Relaxed structures: P-3m1 La2O2Se(01-11) on Amm2 BaTiO3(100)

2 cells of La2O2Se(01-11) on 4 of BaTiO3(100), with [2-1-10] along [011]; the film is strained by +0.7% and −1.5% in the plane and +0.6% along its normal. The learned potential PET-MAD placed the film on the substrate, for up to three pairs of terminations. DFT then relaxed up to 6 Å on each side of the interface, with the rest of the substrate held and the rest of the film rigid, and the same atoms of each slab alone.

The interface (20 Ba, 24 La, 84 O, 12 Se and 20 Ti atoms), relaxed in r2SCAN+rVV10:
160
Lattice="4.0134 0 0 0.0423 16.0535 0 0 0 50.4" pbc="T T F"
O 2.067 2.065 6.775
Ba 0.015 4.011 6.822
O 2.078 6.078 6.775
Ba 0.026 8.024 6.822
O 2.089 10.091 6.775
Ba 0.036 12.038 6.822
O 2.099 14.105 6.775
Ba 0.047 16.051 6.822
O 2.048 0.068 8.681
O 0.071 2.046 8.681
Ti 1.984 1.973 8.667
O 2.058 4.082 8.681
Ti 1.995 5.986 8.667
O 0.082 6.06 8.681
O 2.069 8.095 8.681
Ti 2.005 10 8.667
O 0.092 10.073 8.681
O 2.079 12.108 8.681
Ti 2.016 14.013 8.667
O 0.103 14.087 8.681
Ba 0.006 0.003 10.718
O 2.067 2.062 10.71
Ba 0.017 4.017 10.718
O 2.077 6.075 10.71
Ba 0.027 8.03 10.718
O 2.088 10.089 10.71
Ba 0.038 12.043 10.718
O 2.098 14.102 10.71
O 2.056 0.081 12.68
Ti 1.97 1.965 12.68
O 0.087 2.055 12.68
O 2.066 4.095 12.68
Ti 1.981 5.979 12.68
O 0.097 6.069 12.68
O 2.077 8.108 12.68
Ti 1.992 9.992 12.68
O 0.108 10.082 12.68
O 2.087 12.122 12.68
Ti 2.002 14.005 12.68
O 0.119 14.095 12.68
Ba 0.005 0.005 14.666
O 2.067 2.062 14.666
Ba 0.016 4.019 14.666
O 2.078 6.075 14.666
Ba 0.026 8.032 14.666
O 2.088 10.088 14.666
Ba 0.037 12.045 14.666
O 2.099 14.102 14.666
O 2.056 0.081 16.651
Ti 1.97 1.965 16.651
O 0.087 2.055 16.651
O 2.066 4.095 16.651
Ti 1.981 5.979 16.651
O 0.097 6.069 16.651
O 2.077 8.108 16.651
Ti 1.992 9.992 16.651
O 0.108 10.082 16.651
O 2.087 12.122 16.651
Ti 2.002 14.005 16.651
O 0.119 14.095 16.651
Ba 0.005 0.005 18.637
O 2.067 2.062 18.637
Ba 0.016 4.019 18.637
O 2.078 6.075 18.637
Ba 0.026 8.032 18.637
O 2.088 10.088 18.637
Ba 0.037 12.045 18.637
O 2.099 14.102 18.637
O 2.034 0.089 20.633
Ti 1.942 1.954 20.615
O 0.084 2.059 20.614
O 2.086 4.103 20.61
Ti 2.002 5.96 20.613
O 0.151 6.072 20.618
O 2.108 8.126 20.638
Ti 1.996 9.991 20.616
O 0.141 10.09 20.629
O 2.08 12.128 20.623
Ti 1.953 13.987 20.618
O 0.085 14.087 20.608
O 2.034 2.118 22.587
Ba 0.043 4.013 22.629
O 2.216 6.029 22.6
Ba 0.102 8.021 22.627
O 2.158 10.135 22.608
O 1.942 14.071 22.608
Ba 3.981 16.05 22.629
Ba 4.037 12.047 22.672
Ti 1.831 1.949 24.522
O 0.037 2.069 24.471
O 2.137 8.128 24.531
Ti 2.04 9.938 24.529
O 0.237 10.069 24.542
O 2.008 0.143 24.556
Ti 2.161 5.945 24.56
O 0.353 6.099 24.594
Ti 1.975 13.997 24.569
O 3.799 14.153 24.598
O 2.218 4.091 24.813
O 1.949 12.158 24.807
O 2.623 6.34 26.417
O 1.515 14.387 26.428
La 0.675 7.474 26.953
La 3.463 15.518 26.956
Se 1.31 1.811 27.226
Se 2.791 9.826 27.182
La 2.995 4.186 27.298
La 1.134 12.223 27.287
O 0.844 5.276 28.11
O 3.287 13.304 28.106
O 0.933 7.925 29.356
O 3.213 15.951 29.365
La 1.132 0.981 30.185
La 2.976 9.009 30.176
Se 3.056 3.38 30.314
Se 1.067 11.403 30.304
La 0.983 5.768 30.456
La 3.153 13.794 30.454
O 2.988 6.872 31.254
O 1.151 14.894 31.257
O 1.046 1.469 32.56
O 3.073 9.496 32.56
La 3.054 2.567 33.345
La 1.069 10.594 33.345
Se 1.053 4.96 33.494
Se 3.081 12.987 33.494
La 3.063 7.358 33.646
La 1.077 15.385 33.646
O 3.045 0.428 34.434
O 1.059 8.455 34.434
O 3.056 3.04 35.744
O 1.071 11.067 35.744
La 1.052 4.138 36.529
La 3.079 12.165 36.529
Se 3.064 6.531 36.678
Se 1.078 14.557 36.678
La 3.046 0.902 36.83
La 1.06 8.929 36.83
O 1.042 1.999 37.617
O 3.07 10.026 37.617
O 1.054 4.611 38.928
O 3.082 12.638 38.928
La 3.063 5.708 39.658
La 1.078 13.735 39.658
Se 3.049 0.087 39.827
Se 1.064 8.114 39.827
La 1.048 2.464 40.031
La 3.076 10.49 40.031
O 3.055 3.56 40.794
O 1.069 11.587 40.794
O 3.062 6.234 41.964
O 1.077 14.261 41.964
La 1.06 7.274 42.744
La 3.087 15.301 42.744
La 3.059 4.09 43.137
La 1.073 12.117 43.137
Se 1.045 1.609 43.166
Se 3.073 9.636 43.166
O 1.053 5.167 43.684
O 3.08 13.194 43.684

The strained slab of P-3m1 La2O2Se(01-11) alone (24 La, 24 O and 12 Se atoms), relaxed in r2SCAN+rVV10:
60
Lattice="4.0134 0 0 0.0423 16.0535 0 0 0 30.24" pbc="T T F"
O 3.066 6.271 6.498
O 1.079 14.298 6.498
Se 1.047 1.798 7.025
La 1.06 7.35 7.046
Se 3.075 9.825 7.025
La 3.088 15.377 7.046
La 3.062 4.159 7.433
La 1.075 12.186 7.433
O 1.056 5.2 8.216
O 3.083 13.227 8.216
O 1.064 7.891 9.397
O 3.092 15.917 9.397
La 1.045 0.961 10.156
La 3.072 8.987 10.156
Se 3.059 3.343 10.367
Se 1.073 11.37 10.367
La 1.059 5.738 10.533
La 3.086 13.764 10.533
O 3.066 6.846 11.285
O 1.081 14.873 11.285
O 1.05 1.429 12.59
O 3.078 9.455 12.59
La 3.058 2.526 13.375
La 1.073 10.553 13.375
Se 1.057 4.919 13.524
Se 3.085 12.946 13.524
La 3.067 7.317 13.676
La 1.082 15.344 13.676
O 3.049 0.387 14.463
O 1.063 8.414 14.463
O 3.061 2.999 15.773
O 1.075 11.026 15.773
La 1.056 4.097 16.558
La 3.084 12.124 16.558
Se 3.068 6.49 16.707
Se 1.083 14.517 16.707
La 3.05 0.861 16.859
La 1.065 8.888 16.859
O 1.046 1.958 17.646
O 3.074 9.985 17.646
O 1.058 4.57 18.957
O 3.086 12.597 18.957
La 3.068 5.667 19.687
La 1.082 13.694 19.687
Se 3.053 0.046 19.857
Se 1.068 8.073 19.857
La 1.052 2.423 20.06
La 3.08 10.45 20.06
O 3.059 3.519 20.823
O 1.073 11.546 20.823
O 3.066 6.193 21.993
O 1.081 14.22 21.993
La 1.064 7.233 22.773
La 3.092 15.26 22.773
Se 1.049 1.569 23.196
La 3.063 4.049 23.166
Se 3.077 9.595 23.196
La 1.078 12.076 23.166
O 1.057 5.126 23.713
O 3.085 13.153 23.713

The interface (20 Ba, 24 La, 84 O, 12 Se and 20 Ti atoms), relaxed in r2SCAN+rVV10:
160
Lattice="4.0134 0 0 0.0423 16.0535 0 0 0 51.2" pbc="T T F"
O 2.101 0.146 6.819
O 0.157 2.097 6.818
O 2.112 4.159 6.819
O 0.167 6.111 6.818
O 2.122 8.173 6.819
O 0.178 10.124 6.818
O 2.133 12.186 6.819
O 0.189 14.138 6.818
Ti 1.956 1.95 6.939
Ti 1.967 5.963 6.939
Ti 1.977 9.977 6.939
Ti 1.988 13.99 6.939
Ba 0.008 0.006 8.736
Ba 0.019 4.019 8.736
Ba 0.029 8.033 8.736
Ba 0.04 12.046 8.736
O 2.075 2.068 8.818
O 2.085 6.081 8.818
O 2.096 10.095 8.818
O 2.106 14.108 8.818
O 2.066 0.1 10.805
Ti 1.951 1.947 10.82
O 0.108 2.064 10.804
O 2.077 4.114 10.805
Ti 1.962 5.961 10.82
O 0.118 6.078 10.804
O 2.088 8.127 10.805
Ti 1.972 9.974 10.82
O 0.129 10.091 10.804
O 2.098 12.14 10.805
Ti 1.983 13.988 10.82
O 0.14 14.105 10.804
Ba 0.005 0.005 12.785
O 2.067 2.062 12.785
Ba 0.016 4.019 12.785
O 2.078 6.075 12.785
Ba 0.026 8.032 12.785
O 2.088 10.088 12.785
Ba 0.037 12.045 12.785
O 2.099 14.102 12.785
O 2.056 0.081 14.771
Ti 1.97 1.965 14.771
O 0.087 2.055 14.771
O 2.066 4.095 14.771
Ti 1.981 5.979 14.771
O 0.097 6.069 14.771
O 2.077 8.108 14.771
Ti 1.992 9.992 14.771
O 0.108 10.082 14.771
O 2.087 12.122 14.771
Ti 2.002 14.005 14.771
O 0.119 14.095 14.771
Ba 0.005 0.005 16.757
O 2.067 2.062 16.757
Ba 0.016 4.019 16.757
O 2.078 6.075 16.757
Ba 0.026 8.032 16.757
O 2.088 10.088 16.757
Ba 0.037 12.045 16.757
O 2.099 14.102 16.757
O 2.056 0.081 18.743
Ti 1.97 1.965 18.743
O 0.087 2.055 18.743
O 2.066 4.095 18.743
Ti 1.981 5.979 18.743
O 0.097 6.069 18.743
O 2.077 8.108 18.743
Ti 1.992 9.992 18.743
O 0.108 10.082 18.743
O 2.087 12.122 18.743
Ti 2.002 14.005 18.743
O 0.119 14.095 18.743
Ba 0.02 0.004 20.707
O 2.07 2.056 20.72
Ba 4.022 4.019 20.702
O 2.045 6.078 20.726
Ba 4.029 8.031 20.705
O 2.082 10.081 20.721
Ba 0.049 12.045 20.703
O 2.126 14.103 20.725
O 2.069 0.064 22.74
O 0.084 2.032 22.721
O 2.039 4.091 22.709
O 0.029 6.065 22.734
O 2.051 8.086 22.741
O 0.085 10.057 22.721
O 2.097 12.11 22.71
O 0.163 14.092 22.74
Ti 1.988 1.967 22.752
Ti 1.947 5.994 22.756
Ti 2.005 9.992 22.751
Ti 2.062 14.018 22.758
Ba 3.965 4.018 24.544
Ba 0.115 12.036 24.545
Ba 0.062 0.014 24.609
Ba 3.989 8.038 24.608
O 2.09 2.072 24.667
O 1.931 6.046 24.706
O 2.054 10.097 24.669
O 2.232 14.072 24.693
O 3.236 4.462 27.147
O 0.935 12.487 27.141
La 1.257 5.568 27.639
La 2.917 13.591 27.647
Se 3.149 7.998 27.788
Se 1.043 16.024 27.78
La 3.083 2.343 28.059
La 1.081 10.369 28.052
O 1.149 3.378 28.826
O 3.017 11.405 28.824
O 1.127 6.068 30.04
O 3.055 14.094 30.04
La 3.121 7.158 30.824
La 1.065 15.184 30.825
Se 3.073 1.524 31.001
Se 1.085 9.552 31
La 1.097 3.92 31.158
La 3.074 11.944 31.159
O 3.108 5.018 31.935
O 1.066 13.045 31.934
O 3.091 7.642 33.237
O 1.105 15.669 33.237
La 3.071 0.713 34.022
La 1.086 8.74 34.022
Se 1.07 3.106 34.171
Se 3.098 11.133 34.171
La 3.08 5.504 34.322
La 1.095 13.531 34.322
O 1.077 6.601 35.11
O 3.104 14.628 35.11
O 3.074 1.186 36.42
O 1.088 9.213 36.42
La 1.069 2.284 37.205
La 3.097 10.311 37.205
Se 3.081 4.677 37.354
Se 1.096 12.704 37.354
La 1.078 7.075 37.506
La 3.106 15.102 37.506
O 1.06 0.145 38.293
O 3.087 8.172 38.293
O 1.071 2.757 39.604
O 3.099 10.784 39.604
La 3.081 3.854 40.334
La 1.095 11.881 40.334
Se 1.081 6.26 40.504
Se 3.109 14.287 40.504
La 1.065 0.61 40.707
La 3.093 8.636 40.707
O 3.072 1.706 41.47
O 1.087 9.733 41.47
O 3.08 4.38 42.64
O 1.094 12.407 42.64
La 1.077 5.42 43.42
La 3.105 13.447 43.42
La 3.076 2.236 43.813
Se 3.09 7.782 43.843
La 1.091 10.263 43.813
Se 1.104 15.809 43.843
O 1.07 3.313 44.36
O 3.098 11.34 44.36
